Relaxed structures: amorphous SiO2/HfO2 with an oxide layer of 75% Cs and 25% Mo

Each slab has the added oxide between SiO2 below and HfO2 above. Learned potentials melted, quenched and relaxed it. DFT then relaxed only its middle, for up to 12 steps.

A slab (Cs6Hf24Mo2O105Si24), relaxed in r2SCAN:
161
Lattice="10.5 0 0 0 10.5 0 0 0 30" pbc="T T F"
O 4.016 4.548 5.024
O 1.372 5.433 5.143
O 9.2 5.596 5.096
O 5.059 8.904 5.105
O 6.581 5.103 5.23
O 3.246 7.139 5.203
O 7.426 7.683 5.269
O 7.062 10.428 5.342
O 5.934 2.507 5.388
O 8.515 2.015 5.491
O 2.529 9.743 5.482
Si 2.9 5.617 5.611
O 0.161 3.307 5.664
Si 5.436 4.038 5.695
Si 7.759 6.128 5.678
O 0.315 0.647 5.794
Si 0.003 4.905 5.817
Si 3.629 8.592 5.775
Si 6.535 8.962 5.771
Si 7.073 1.446 5.921
Si 9.963 1.967 6.194
Si 1.467 10.311 6.567
O 2.956 5.472 7.237
O 5.168 4.098 7.311
O 7.894 6.068 7.289
O 0.84 8.974 7.285
O 10.377 5.223 7.416
O 3.792 8.636 7.411
O 6.391 8.9 7.41
O 7.075 1.338 7.54
O 2.117 0.875 7.64
O 9.82 1.981 7.814
O 5.305 6.587 7.77
Si 4.356 5.309 8.035
O 4.625 1.343 8.119
Si 5.158 8.145 8.152
Si 9.157 5.873 8.269
O 9.657 7.348 8.742
Si 0.049 8.694 8.683
Si 3.186 1.155 8.837
Si 6.1 1.59 8.791
O 9.656 10.03 8.878
Si 9.798 1.114 9.168
O 6.505 3.039 9.423
O 8.65 4.864 9.438
O 4.036 5.266 9.602
O 5.087 8.279 9.738
O 3.176 2.47 9.819
O 3.035 10.397 9.844
O 1.083 8.587 9.914
O 6.115 0.497 9.984
O 0.613 1.507 10.051
O 8.571 1.458 10.133
Si 7.444 4.104 10.236
O 6.401 5.209 10.738
Si 2.098 9.474 10.794
Si 4.819 5.297 11.025
Si 4.663 8.224 11.312
Si 3.5 2.583 11.421
O 3.094 8.489 11.543
Si 5.839 0.46 11.585
O 8.056 3.439 11.587
Si 0.827 1.383 11.675
Si 8.436 1.877 11.71
O 4.125 4.04 11.806
O 4.766 6.694 11.837
O 4.58 1.458 11.886
O 1.288 10.347 11.897
O 5.532 9.419 11.997
O 2.035 2.378 12.139
O 7.205 1.002 12.321
O 9.895 1.642 12.395
O 9.209 3.83 14.517
Cs 1.268 5.347 14.506
O 3.691 10.252 14.687
O 3.323 7.391 14.796
O 5.94 8.551 15.123
Cs 9.169 8.736 15.348
Mo 4.224 8.76 15.423
O 9.097 1.473 15.919
Mo 9.168 3.221 16.141
O 9.521 6.094 16.241
Cs 6.141 1.054 16.541
Cs 1.509 0.841 16.639
Cs 6.73 6.294 16.627
O 0.224 3.568 16.969
O 7.675 3.621 17.101
O 3.979 8.978 17.22
O 0.486 8.242 17.699
Cs 3.858 3.999 17.86
Hf 10.193 6.424 17.95
O 8.537 7.329 18.828
O 1.399 5.365 18.863
O 5.946 2.302 19.012
O 9.253 2.287 19.127
O 1.98 2.466 19.102
O 6.142 5.03 19.109
O 9.238 4.924 19.183
O 5.885 10.156 19.164
O 2.261 10.312 19.174
Hf 4.035 9.13 19.349
Hf 7.466 3.491 19.377
O 9.228 9.904 19.383
Hf 0.365 3.496 19.514
O 5.465 7.682 19.569
Hf 0.693 9.015 19.557
Hf 7.405 8.832 19.762
O 2.581 7.837 19.885
O 0.196 7.321 20.546
Hf 2.281 1.225 20.748
Hf 5.709 1.155 20.705
Hf 2.014 6.103 20.689
Hf 5.774 6.062 20.72
Hf 9.22 0.985 20.771
Hf 9.024 6.183 20.808
O 4.003 2.145 20.971
O 7.511 2.166 20.998
O 3.877 5.353 21.027
O 0.418 2.179 21.083
O 4.038 10.079 21.142
O 0.419 4.832 21.225
O 7.478 4.803 21.209
O 7.455 7.407 21.17
O 0.517 10.161 21.243
O 7.464 10.146 21.269
O 2.201 0.797 22.891
O 5.703 0.795 22.889
O 9.2 0.796 22.894
O 2.202 6.044 22.879
O 5.704 6.045 22.879
O 9.202 6.044 22.878
O 2.202 3.516 23.078
O 5.699 3.517 23.079
O 9.2 3.517 23.08
O 2.202 8.77 23.083
O 5.7 8.769 23.082
O 9.202 8.769 23.084
Hf 0.452 4.631 23.36
Hf 3.951 4.63 23.362
Hf 7.45 4.631 23.361
Hf 0.452 9.884 23.375
Hf 3.952 9.882 23.373
Hf 7.451 9.883 23.374
Hf 2.201 2.047 24.473
Hf 5.701 2.045 24.472
Hf 9.2 2.049 24.474
Hf 2.201 7.292 24.465
Hf 5.7 7.292 24.465
Hf 9.2 7.291 24.465
O 3.955 0.748 24.847
O 7.449 0.75 24.85
O 0.451 5.996 24.835
O 3.952 5.996 24.836
O 7.454 5.997 24.835
O 0.452 0.75 24.85
O 0.451 3.192 24.89
O 3.949 3.19 24.893
O 7.449 3.192 24.891
O 0.451 8.436 24.894
O 3.95 8.436 24.895
O 7.449 8.437 24.894

A slab (Cs6Hf24Mo2O105Si24), relaxed in r2SCAN:
161
Lattice="10.5 0 0 0 10.5 0 0 0 31" pbc="T T F"
O 4.233 2.712 5.446
O 6.726 3.791 5.376
O 1.91 1.123 5.835
O 9.252 4.657 5.872
O 4.84 5.424 6.04
Si 5.255 3.833 6.061
O 0.233 6.815 6.189
O 0.331 9.541 6.211
Si 3.357 1.663 6.362
Si 7.985 3.82 6.404
O 4.16 0.255 6.59
O 8.288 2.269 6.722
O 8.543 8.26 6.664
Si 10.364 5.351 6.827
Si 10.164 8.204 6.824
Si 1.011 0.326 6.937
O 1.026 4.237 6.97
O 6.202 9.382 7.064
O 4.175 7.852 7.196
Si 4.406 6.244 7.405
Si 4.647 9.438 7.443
O 10.489 1.35 7.642
O 2.946 2.609 7.643
O 5.408 3.419 7.658
Si 7.622 9.087 7.717
O 7.623 4.59 7.794
O 3.037 5.492 7.796
Si 8.918 1.454 7.96
Si 2.288 4.052 7.971
O 8.337 10.475 8.054
O 1.908 10.267 8.161
O 9.9 5.67 8.359
O 10.433 8.205 8.438
Si 6.268 4.406 8.647
O 5.475 5.844 8.614
O 4.267 9.809 8.984
O 7.386 8.302 9.103
O 8.599 2.178 9.358
Si 10.288 6.881 9.365
O 2.003 3.98 9.549
Si 2.759 10.106 9.544
O 6.594 3.78 10.101
O 1.118 6.419 10.13
O 2.573 0.938 10.482
O 9.165 7.155 10.525
Si 7.653 2.622 10.554
Si 7.879 8.155 10.627
O 2.397 8.875 10.553
Si 1.711 5.04 10.725
O 6.842 1.343 11.12
O 8.347 9.616 11.197
O 6.717 7.645 11.618
O 0.215 1.246 11.75
O 8.635 3.095 11.747
O 0.653 4.264 11.679
O 2.99 5.404 11.657
Si 1.838 1.079 11.938
Si 7.493 0.185 12.08
Si 2.752 8.754 12.161
O 4.325 8.524 12.369
Si 9.568 2.047 12.601
O 2.26 2.442 12.751
O 2.204 10.202 12.759
O 2.012 7.501 12.91
Si 5.874 8.37 12.888
O 6.315 9.979 12.861
O 8.531 0.91 13.121
Si 1.175 3.643 13.107
Cs 5.644 3.905 13.198
Si 2.802 6.036 13.204
O 10.339 2.921 13.729
O 1.694 4.952 13.882
O 4.059 6.082 14.093
O 6.337 7.804 14.261
Cs 9.177 7.39 14.393
O 4.447 2.616 15.34
O 7.486 2.913 15.655
O 1.791 2.689 16.037
Cs 6.397 10.165 16.379
Cs 6.094 5.923 16.472
Cs 1.124 10.1 16.502
Mo 3.39 2.678 16.703
Cs 1.324 5.962 16.682
Mo 8.487 2.828 17.061
O 9.247 1.207 17.197
O 9.426 4.332 17.196
O 9.205 7.981 17.16
O 3.715 1.008 17.404
O 3.742 4.346 17.401
O 7.558 2.898 18.593
O 7.854 6.163 19.04
O 7.857 9.784 19.029
O 2.502 2.705 19.073
Hf 9.056 7.97 19.056
O 10.404 6.213 19.194
O 2.624 6.322 19.202
O 5.1 6.272 19.234
O 2.612 9.595 19.18
O 5.106 9.661 19.222
O 10.412 9.744 19.159
O 5.006 2.703 19.274
O 10.113 2.723 19.314
Hf 9.169 0.82 19.447
Hf 3.774 0.915 19.515
Hf 3.775 4.497 19.517
Hf 9.151 4.625 19.482
Hf 3.816 7.969 19.711
O 7.613 1.109 20.735
Hf 1.182 2.713 20.677
Hf 6.373 2.738 20.732
Hf 6.533 6.237 20.667
Hf 1.212 6.276 20.75
Hf 1.208 9.657 20.738
Hf 6.533 9.722 20.655
O 7.617 4.379 20.815
O 7.591 7.98 20.756
O 2.322 0.969 20.924
O 2.32 4.451 20.919
O 2.421 7.969 21.137
O 10.381 7.977 21.116
O 5.09 0.95 21.163
O 10.325 0.904 21.151
O 5.08 4.485 21.16
O 10.33 4.531 21.162
O 5.13 7.973 21.218
O 1.001 2.727 22.836
O 6.251 2.73 22.835
O 0.999 6.217 22.837
O 6.25 6.22 22.837
O 0.997 9.718 22.834
O 6.247 9.723 22.832
O 3.724 2.72 23.036
O 8.972 2.721 23.03
O 3.721 6.218 23.037
O 8.971 6.22 23.033
O 3.719 9.716 23.03
O 8.97 9.721 23.024
Hf 4.833 0.968 23.318
Hf 10.085 0.971 23.316
Hf 4.838 4.47 23.324
Hf 10.088 4.471 23.32
Hf 4.833 7.968 23.32
Hf 10.084 7.97 23.317
Hf 2.249 2.717 24.423
Hf 7.499 2.719 24.42
Hf 2.247 6.215 24.425
Hf 7.499 6.22 24.423
Hf 2.246 9.714 24.421
Hf 7.498 9.72 24.416
O 0.951 0.971 24.79
O 3.391 0.962 24.843
O 6.202 0.973 24.789
O 8.643 0.968 24.841
O 0.954 4.47 24.798
O 3.397 4.466 24.849
O 6.205 4.473 24.799
O 8.647 4.468 24.843
O 0.95 7.967 24.793
O 3.392 7.967 24.848
O 6.203 7.974 24.791
O 8.643 7.973 24.842

A slab (Cs6Hf24Mo2O105Si24), relaxed in r2SCAN:
161
Lattice="10.5 0 0 0 10.5 0 0 0 31" pbc="T T F"
O 2.177 1.953 5.173
O 4.917 3.121 5.436
O 10.025 1.533 5.592
O 7.594 2.522 5.688
O 1.139 9.95 5.693
O 7.888 10.375 5.821
Si 3.613 2.255 5.946
Si 1.027 1.058 5.952
O 4.228 0.771 6.12
Si 8.544 1.323 6.236
O 7.317 7.693 6.218
Si 6.32 3.353 6.272
O 6.665 4.953 6.28
O 0.892 7.412 6.432
O 9.104 5.886 6.553
O 3.289 8.769 6.571
Si 1.653 8.799 6.741
O 0.946 4.78 6.774
Si 7.343 9.203 6.821
Si 7.544 6.204 6.86
Si 0.102 6.146 7.082
Si 4.272 9.977 7.09
O 3.107 3.1 7.247
O 5.803 9.532 7.212
O 1.308 1.248 7.557
O 6.145 2.661 7.751
Si 2.081 4.221 7.782
O 8.712 1.345 7.881
O 3.034 5.487 8.137
O 8.376 9.32 8.101
O 1.35 9.315 8.282
O 7.179 6.339 8.439
O 3.615 0.023 8.475
Si 2.012 0.276 8.669
O 10.498 6.438 8.662
Si 8.544 0.18 9.005
O 5.146 4.512 9.124
O 1.498 3.766 9.216
Si 5.697 3.013 9.295
Si 4.032 5.636 9.365
O 4.834 7.036 9.415
Si 6.389 6.701 9.802
O 7.238 0.204 9.983
O 8.807 4.98 9.987
O 9.774 0.282 10.067
O 2.046 0.957 10.116
O 4.498 2.197 10.063
Si 10.037 5.993 10.148
O 7.063 3.008 10.163
O 7.127 7.966 10.455
Si 1.892 4.346 10.686
O 3.145 5.399 10.691
O 9.72 2.788 10.865
Si 8.365 3.675 10.862
Si 3.197 1.759 10.997
O 9.634 7.345 10.954
O 0.66 5.307 11.124
O 6.296 5.676 11.068
Si 9.814 1.256 11.457
Si 7.354 0.04 11.612
O 2.413 3.099 11.56
Si 8.236 7.831 11.629
Cs 1.678 8.816 11.693
O 8.263 1.27 12.142
O 3.586 0.834 12.225
O 8.334 9.325 12.169
O 5.893 10.402 12.204
O 7.985 4.219 12.348
O 0.409 0.833 12.465
Si 6.899 5.459 12.59
O 7.846 6.81 12.816
O 3.826 8.888 13.737
Mo 4.616 10.399 13.655
O 5.931 5.173 13.771
Cs 6.957 2.611 14.703
O 3.646 1.102 14.795
O 5.923 10.263 14.786
Cs 10.453 0.81 15.223
Cs 3.554 4.756 15.166
Cs 9.479 5.794 16.058
O 1.31 8.54 16.294
Si 3.65 1.28 16.431
O 8.944 3.037 16.596
O 2.196 1.894 16.796
O 4.926 2.175 16.825
O 3.678 10.15 16.978
Mo 2.618 8.678 17.397
Cs 6.802 9.396 17.427
O 3.475 7.121 17.471
O 6.877 4.338 18.109
O 3.46 4.2 18.324
Hf 8.708 3 18.436
O 0.435 4.127 18.361
Hf 1.748 2.526 18.695
O 10.313 1.629 18.755
O 7.032 1.759 18.821
Hf 5.278 3.025 18.771
O 3.678 1.709 18.967
O 1.969 8.894 19.007
O 8.309 7.363 19.298
Hf 3.764 5.876 19.355
O 5.379 7.223 19.384
Hf 7.087 5.751 19.589
O 1.754 6.362 19.683
O 8.815 4.669 19.85
O 8.64 10.115 19.995
O 5.288 4.712 20.078
O 5.341 10.106 20.051
O 1.738 0.878 20.188
Hf 0.329 4.947 20.168
Hf 10.279 0.712 20.585
O 1.672 3.482 20.607
Hf 3.687 0.682 20.669
Hf 7.023 0.74 20.654
O 5.318 2.155 20.818
O 8.736 2.116 20.872
Hf 8.703 8.253 21.045
Hf 1.73 7.976 21.064
Hf 5.278 8.277 21.152
O 0.134 9.218 21.206
O 3.363 9.213 21.341
O 3.59 6.659 21.36
O 7.01 6.683 21.44
O 10.427 6.662 21.392
O 7.014 9.268 21.644
O 10.453 4.166 22.241
O 7.022 4.08 22.33
O 3.525 4.089 22.423
O 0.11 1.571 22.511
O 3.397 1.568 22.501
O 7.003 1.533 22.576
Hf 5.271 3.139 22.733
Hf 8.721 3.085 22.739
Hf 1.769 3.163 22.744
O 5.24 7.556 23.148
O 1.738 7.557 23.154
O 8.752 7.553 23.153
Hf 0.01 6.019 23.352
Hf 3.51 6.022 23.351
Hf 7.014 6.02 23.351
O 1.758 5.034 23.849
O 5.26 5.036 23.848
O 1.743 10.127 23.831
O 5.248 10.129 23.819
O 8.743 10.123 23.833
O 8.758 5.03 23.858
Hf 3.49 0.728 24.368
Hf 6.991 0.728 24.379
Hf 10.488 0.726 24.378
O 1.748 2.064 24.533
O 5.247 2.063 24.535
O 8.749 2.06 24.551
Hf 1.745 8.459 24.959
Hf 5.246 8.464 24.954
Hf 8.749 8.456 24.961
O 0 7.205 25.098
O 3.499 7.209 25.091
O 6.999 7.211 25.089
O 6.989 9.649 25.679
O 10.495 9.646 25.679
O 3.501 9.65 25.671

A slab (Cs6Hf24Mo2O105Si24), relaxed in r2SCAN:
161
Lattice="10.5 0 0 0 10.5 0 0 0 31" pbc="T T F"
O 7.251 0.693 5.491
O 0.292 7.362 5.522
O 4.544 0.043 5.575
O 1.915 9.595 5.646
O 9.718 9.804 5.607
O 3.735 7.748 5.716
O 0.119 4.393 5.939
O 5.562 2.706 5.965
Si 5.759 1.071 6.128
Si 0.486 8.895 6.091
Si 3.477 9.357 6.097
Si 8.717 0.44 6.223
O 9.642 1.796 6.221
O 4.323 5.068 6.221
Si 0.344 5.976 6.418
Si 3.5 6.407 6.678
Si 5.507 4.121 6.837
Si 10.071 3.192 6.934
O 1.92 6.02 6.896
O 6.832 5.11 6.968
O 9.479 6.137 7.348
O 5.866 0.78 7.724
O 8.721 3.647 7.698
O 0.529 8.757 7.725
O 3.595 9.379 7.725
O 8.28 10.356 7.694
Si 8.234 5.179 7.835
O 0.654 3.058 8.15
O 4.152 6.838 8.105
O 6.113 8.684 8.111
O 5.189 3.599 8.345
Si 6.819 10.139 8.377
Si 4.563 8.34 8.529
O 0.574 0.648 8.721
Si 0.458 9.596 9.097
Si 0.693 2.047 9.4
O 7.991 5.528 9.423
Si 5.062 3.694 9.908
O 9.697 9.017 9.926
O 7.058 10.21 9.983
O 4.399 8.813 10.067
O 2.072 1.984 10.217
O 1.669 9.454 10.204
O 5.839 2.335 10.303
O 9.979 2.203 10.453
O 3.598 3.889 10.569
O 5.724 4.955 10.635
Si 8.26 5.569 11.047
Si 2.389 3.16 11.284
O 1.047 4.113 11.299
O 9.318 6.771 11.268
Si 9.628 8.324 11.39
Si 4.467 9.566 11.505
O 8.914 4.2 11.582
Si 7.185 9.973 11.579
O 4.565 0.704 11.737
Si 10.178 3.257 11.676
Si 5.799 1.831 11.827
Si 1.66 9.523 11.837
O 5.908 9.084 12.096
O 8.455 9.16 12.134
O 0.502 8.444 12.246
O 7.093 0.943 12.27
Si 5.757 4.921 12.297
O 7.188 5.774 12.271
O 3.152 9.059 12.308
O 1.275 0.391 12.55
O 5.797 3.228 12.677
O 2.569 2.634 12.797
O 10.459 2.547 13.093
O 4.741 5.579 13.269
Si 1.358 1.72 13.541
Cs 1.858 6.063 13.793
Cs 6.481 7.619 14.562
O 1.541 1.507 15.067
Cs 5.475 3.589 15.738
O 10.152 6.612 16.041
O 2.648 8.232 16.048
O 8.117 4.782 16.345
O 3.252 5.443 16.39
Mo 8.855 6.166 17.117
Mo 3.427 7.054 17.063
O 5.173 7.423 17.239
O 7.848 7.68 17.155
Cs 0.752 3.575 17.318
Cs 10.322 9.601 17.287
Cs 3.343 0.554 17.752
O 6.477 2.107 18.5
O 9.706 5.948 18.701
O 2.766 7.075 18.7
O 7.099 5.667 18.775
Hf 6.572 7.771 18.921
O 5.313 9.412 19.318
O 7.824 9.431 19.253
Hf 6.691 3.864 19.522
O 1.416 2.149 19.71
O 8.722 3.618 19.798
Hf 6.536 0.62 19.864
O 1.729 4.971 19.857
O 1.359 9.56 19.855
O 4.687 4.044 19.956
O 5.085 7.124 20.248
Hf 3.48 5.787 20.314
O 4.624 0.894 20.589
Hf 8.816 5.773 20.597
O 7.6 7.402 20.679
O 8.396 0.758 20.79
Hf 1.367 0.729 21.079
O 6.547 2.369 21.178
O 10.007 7.423 21.154
Hf 4.614 8.917 21.219
Hf 8.495 9.151 21.214
Hf 1.335 3.617 21.261
Hf 1.252 8.303 21.403
Hf 4.511 2.684 21.523
O 7.238 4.748 21.507
O 2.99 7.342 21.513
Hf 8.613 2.673 21.559
O 10.47 2.055 21.801
O 6.507 9.721 21.796
O 2.691 2.066 21.877
O 3.171 4.563 21.931
O 10.074 4.662 21.855
O 2.901 9.873 21.896
O 10.347 9.89 21.918
O 1.372 3.446 23.51
O 4.872 3.444 23.508
O 8.369 3.446 23.511
O 1.374 8.697 23.507
O 4.871 8.693 23.509
O 8.369 8.696 23.506
O 1.372 0.723 23.703
O 4.871 0.72 23.703
O 8.371 0.722 23.702
O 1.371 5.971 23.701
O 4.871 5.968 23.703
O 8.37 5.971 23.702
Hf 3.12 4.855 23.991
Hf 6.62 4.855 23.994
Hf 10.12 4.857 23.994
Hf 3.121 10.106 23.994
Hf 6.621 10.105 23.993
Hf 10.121 10.108 23.99
Hf 1.373 2.191 25.094
Hf 4.872 2.19 25.092
Hf 8.371 2.191 25.094
Hf 1.372 7.441 25.09
Hf 4.872 7.439 25.092
Hf 8.371 7.441 25.09
O 3.121 1.041 25.521
O 6.622 1.041 25.519
O 10.121 1.043 25.518
O 3.122 3.482 25.465
O 6.619 3.482 25.466
O 10.121 3.485 25.467
O 3.12 6.291 25.517
O 6.621 6.291 25.519
O 10.121 6.294 25.518
O 3.12 8.732 25.466
O 6.622 8.732 25.465
O 10.12 8.734 25.46

A slab (Cs6Hf24Mo2O105Si24), relaxed in r2SCAN:
161
Lattice="10.5 0 0 0 10.5 0 0 0 31" pbc="T T F"
O 6.674 5.241 5.456
O 9.338 4.465 5.597
O 5.724 2.921 5.7
O 8.583 6.984 5.685
O 5.652 0.36 5.83
O 3.814 4.537 5.911
O 0.122 8.522 5.928
O 7.84 9.416 5.924
O 0.932 2.723 5.973
Si 8.158 5.497 6.086
O 5.369 8.294 6.076
O 1.144 0.239 6.171
Si 5.435 4.437 6.155
O 3.397 1.702 6.263
O 3.029 6.829 6.292
Si 9.041 8.372 6.342
Si 5.002 1.686 6.446
Si 6.322 9.556 6.49
Si 0.051 3.935 6.551
Si 1.845 1.586 6.673
O 1.177 5.092 6.773
O 2.973 9.179 6.817
Si 1.333 9.261 6.774
Si 2.759 5.348 6.874
Si 4.019 7.942 6.908
O 5.596 4.886 7.717
O 8.157 5.403 7.713
O 9.838 3.473 7.945
O 5.412 1.902 7.991
O 8.956 8.503 7.964
O 6.14 9.698 8.108
O 1.737 1.59 8.293
O 4.577 7.365 8.345
O 0.969 8.95 8.331
O 3.217 5.222 8.457
Si 8.679 4.283 8.763
Si 4.744 5.787 8.77
O 9.903 0.354 9.026
Si 9.995 9.21 8.976
O 7.448 3.324 9.222
Si 6.165 2.32 9.346
Si 0.731 1.185 9.481
Si 6.034 9.969 9.741
O 6.745 0.945 9.979
O 9.398 5.056 9.992
O 4.933 2.984 10.194
O 5.493 5.675 10.175
O 0.424 2.537 10.313
O 9.8 8.525 10.38
O 4.505 10.276 10.358
O 1.453 0.172 10.529
O 6.652 8.841 10.696
Si 4.212 3.135 11.639
Si 9.305 5.226 11.598
O 2.567 3.468 11.687
Si 6.094 5.513 11.704
Si 0.981 2.949 11.775
O 7.679 5.048 11.85
Si 4.348 0.085 11.967
Si 9.659 8.324 11.961
Si 1.373 0.023 12.141
O 9.861 6.681 12.139
O 10.399 4.12 12.248
O 4.411 1.685 12.339
O 5.028 4.393 12.325
O 5.922 7.001 12.299
Si 6.604 8.546 12.459
O 2.886 10.084 12.543
O 8.259 8.752 12.562
O 0.375 9.284 12.576
O 0.961 1.546 12.662
Cs 2.686 6.871 12.749
O 5.509 9.785 12.73
O 6.627 8.287 14.243
O 6.705 5.349 14.507
O 4.312 6.758 15.053
Mo 6.052 6.8 15.158
Cs 7.815 2.772 15.306
O 1.862 0.275 16.813
O 6.48 6.89 16.875
O 10.057 1.889 17.331
O 8.597 4.675 17.471
O 10.091 9.432 17.59
Cs 0.403 6.512 17.682
Mo 0.482 0.39 17.844
Cs 2.444 3.153 17.912
O 7.145 2.311 18.005
Cs 3.586 8.294 17.995
Cs 7.27 9.914 17.973
Hf 7.371 5.881 18.57
Hf 8.947 3.04 18.771
O 4.804 4.332 18.757
O 4.465 1.238 18.964
O 8.612 7.217 19.2
Hf 5.76 2.659 19.369
O 1.109 0.651 19.494
O 10.409 4.086 19.72
O 7.552 4.216 19.802
O 5.888 6.511 19.765
O 5.362 9.048 19.839
O 8.934 1.368 19.989
O 0.644 7.832 20.074
Hf 4.347 5.269 20.552
Hf 4.476 0.142 20.734
O 2.55 4.365 20.67
O 6.272 1.196 20.848
O 3.308 6.971 20.826
Hf 9.366 7.779 21.054
O 2.691 9.628 21.215
O 5.453 3.675 21.27
O 7.929 9.202 21.288
O 3.156 1.591 21.443
Hf 0.82 4.33 21.44
Hf 6.211 7.953 21.352
Hf 1.446 0.774 21.601
Hf 1.836 7.905 21.639
Hf 8.025 0.95 21.671
O 8.004 6.444 21.682
Hf 7.196 4.569 21.818
O 0.371 2.485 22.116
O 0.261 6.24 22.09
O 0.134 9.498 22.121
O 8.105 2.841 22.174
O 5.46 6.08 22.182
O 5.282 9.509 22.253
O 1.417 0.847 23.782
O 6.665 0.838 23.777
O 6.66 4.341 23.772
O 1.411 4.355 23.779
O 6.667 7.836 23.78
O 1.419 7.861 23.789
O 4.136 0.845 23.974
O 9.386 0.845 23.978
O 4.13 4.344 23.965
O 9.383 4.351 23.972
O 4.137 7.847 23.977
O 9.389 7.849 23.984
Hf 5.247 2.595 24.254
Hf 10.496 2.6 24.259
Hf 0.001 6.099 24.268
Hf 5.25 6.094 24.255
Hf 0.005 9.6 24.273
Hf 5.252 9.595 24.261
Hf 2.663 0.848 25.367
Hf 7.912 0.843 25.365
Hf 2.662 4.348 25.362
Hf 7.908 4.344 25.36
Hf 2.668 7.849 25.372
Hf 7.914 7.842 25.369
O 1.362 2.607 25.733
O 6.611 2.595 25.731
O 1.37 6.104 25.742
O 6.615 6.087 25.734
O 6.617 9.591 25.738
O 3.806 2.599 25.784
O 9.053 2.596 25.784
O 3.812 6.094 25.783
O 9.058 6.092 25.793
O 1.368 9.607 25.753
O 3.812 9.6 25.789
O 9.058 9.596 25.795

A slab (Cs6Hf24Mo2O105Si24), relaxed in r2SCAN:
161
Lattice="10.5 0 0 0 10.5 0 0 0 31" pbc="T T F"
O 9.456 5.36 5.484
O 6.75 5.894 5.505
O 4.896 7.964 5.48
O 4.37 0.25 5.78
O 0.571 7.324 5.78
O 1.628 4.806 5.866
O 4.18 5.397 5.938
O 2.514 9.02 5.881
Si 5.356 6.507 6.099
O 6.089 2.103 6.247
O 3.513 2.834 6.225
Si 0.357 5.767 6.219
Si 4.083 9.208 6.204
O 0.042 10.028 6.234
Si 8.049 5.33 6.311
Si 1.043 8.726 6.441
Si 3.06 4.377 6.539
Si 4.574 1.642 6.598
O 7.927 3.803 6.819
O 8.487 1.21 7.016
Si 7.349 2.369 7.228
Si 9.803 0.37 7.438
O 8.207 6.273 7.631
O 5.62 6.753 7.682
O 0.142 5.611 7.84
O 4.476 9.098 7.785
O 1.114 8.47 8.033
O 0.369 1.413 8.143
O 4.504 1.344 8.203
O 2.906 4.525 8.162
Si 4.758 7.742 8.619
O 9.441 9.755 8.567
Si 9.351 6.058 8.745
O 6.78 2.412 8.764
O 3.315 7.041 8.785
Si 0.017 8.71 9.191
Si 5.504 1.648 9.435
Si 2.846 5.609 9.365
O 9.568 7.451 9.51
Si 0.39 1.843 9.719
O 0.823 3.374 9.993
O 9.318 5.007 9.981
O 5.506 7.912 10.029
O 1.402 5.851 10.051
O 6.09 0.379 10.269
O 9.434 1.602 10.396
O 1.544 1.038 10.525
O 4.625 2.469 10.516
O 0.84 9.024 10.527
Si 0.326 4.766 10.611
O 3.796 5.138 10.588
O 3.357 8.348 11.391
Si 4.934 8.029 11.549
Si 1.818 8.672 11.767
Si 6.393 0.166 11.86
Si 9.05 1.62 12.009
Si 4.392 2.381 12.118
O 7.979 0.306 12.205
Si 1.579 1.021 12.155
O 0.325 4.964 12.204
Si 4.058 5.291 12.182
O 5.074 6.581 12.306
O 5.823 9.183 12.26
O 2.865 1.97 12.553
O 8.358 2.869 12.622
O 1.122 7.477 12.563
O 0.067 1.324 12.689
O 5.468 1.274 12.68
O 4.725 3.881 12.688
O 1.9 10.015 12.68
Cs 7.939 5.623 12.811
O 2.744 5.5 13.072
Si 1.174 5.967 13.237
Cs 9.891 8.978 14.624
O 0.573 6.031 14.669
O 7.245 7.857 14.834
O 4.408 7.456 15.164
Cs 7.363 2.418 15.337
O 0.705 2.888 15.557
O 6.279 5.309 15.664
Mo 5.995 7.056 15.773
O 0.841 0.222 16.291
Cs 2.987 4.967 16.476
Cs 3.839 10.149 16.673
Mo 0.73 1.837 16.926
Cs 9.415 5.24 16.939
O 2.418 2.235 17.543
O 9.519 2.204 17.527
O 6.039 7.665 17.468
O 0.724 1.139 19.285
O 0.709 3.634 19.264
O 4.284 3.641 19.301
O 7.639 3.649 19.281
O 0.708 6.405 19.339
O 4.115 6.411 19.346
O 0.72 8.874 19.339
O 4.12 8.885 19.294
O 7.807 8.881 19.343
O 4.301 1.148 19.375
O 7.623 1.168 19.405
O 7.826 6.413 19.36
Hf 9.399 2.434 19.628
Hf 2.515 2.461 19.642
Hf 5.986 7.707 19.573
Hf 5.966 2.469 19.82
Hf 2.447 7.714 19.811
Hf 9.482 7.748 19.829
Hf 0.708 5.007 20.831
Hf 4.224 5.057 20.842
Hf 7.709 5.052 20.846
Hf 0.722 10.327 20.848
Hf 4.215 10.28 20.86
Hf 7.713 10.285 20.862
O 5.956 9.169 21.016
O 2.476 3.94 21.064
O 9.444 3.93 21.052
O 5.968 3.916 21.206
O 5.968 6.447 21.24
O 2.454 9.166 21.193
O 9.492 9.178 21.215
O 2.461 1.189 21.28
O 9.479 1.187 21.278
O 5.956 1.175 21.379
O 2.448 6.438 21.353
O 9.485 6.439 21.358
O 0.714 0.037 22.999
O 4.224 0.037 23
O 7.714 0.035 23.003
O 0.714 5.287 22.999
O 4.221 5.288 23.001
O 7.714 5.284 23.003
O 0.713 2.56 23.192
O 4.216 2.562 23.193
O 7.713 2.56 23.199
O 0.716 7.811 23.191
O 4.218 7.812 23.195
O 7.716 7.81 23.197
Hf 2.466 1.448 23.483
Hf 5.964 1.444 23.488
Hf 9.463 1.445 23.485
Hf 2.466 6.697 23.483
Hf 5.967 6.695 23.487
Hf 9.464 6.696 23.485
Hf 0.715 4.031 24.581
Hf 4.216 4.031 24.583
Hf 7.714 4.031 24.586
Hf 0.717 9.281 24.581
Hf 4.219 9.281 24.584
Hf 7.717 9.28 24.586
O 2.467 0.074 24.951
O 5.966 0.071 24.962
O 9.465 0.073 24.958
O 2.463 2.883 25.007
O 5.962 2.881 25.013
O 9.466 2.883 25.01
O 2.464 5.324 24.953
O 5.965 5.321 24.96
O 9.463 5.323 24.957
O 2.466 8.134 25.008
O 5.967 8.13 25.012
O 9.468 8.133 25.009
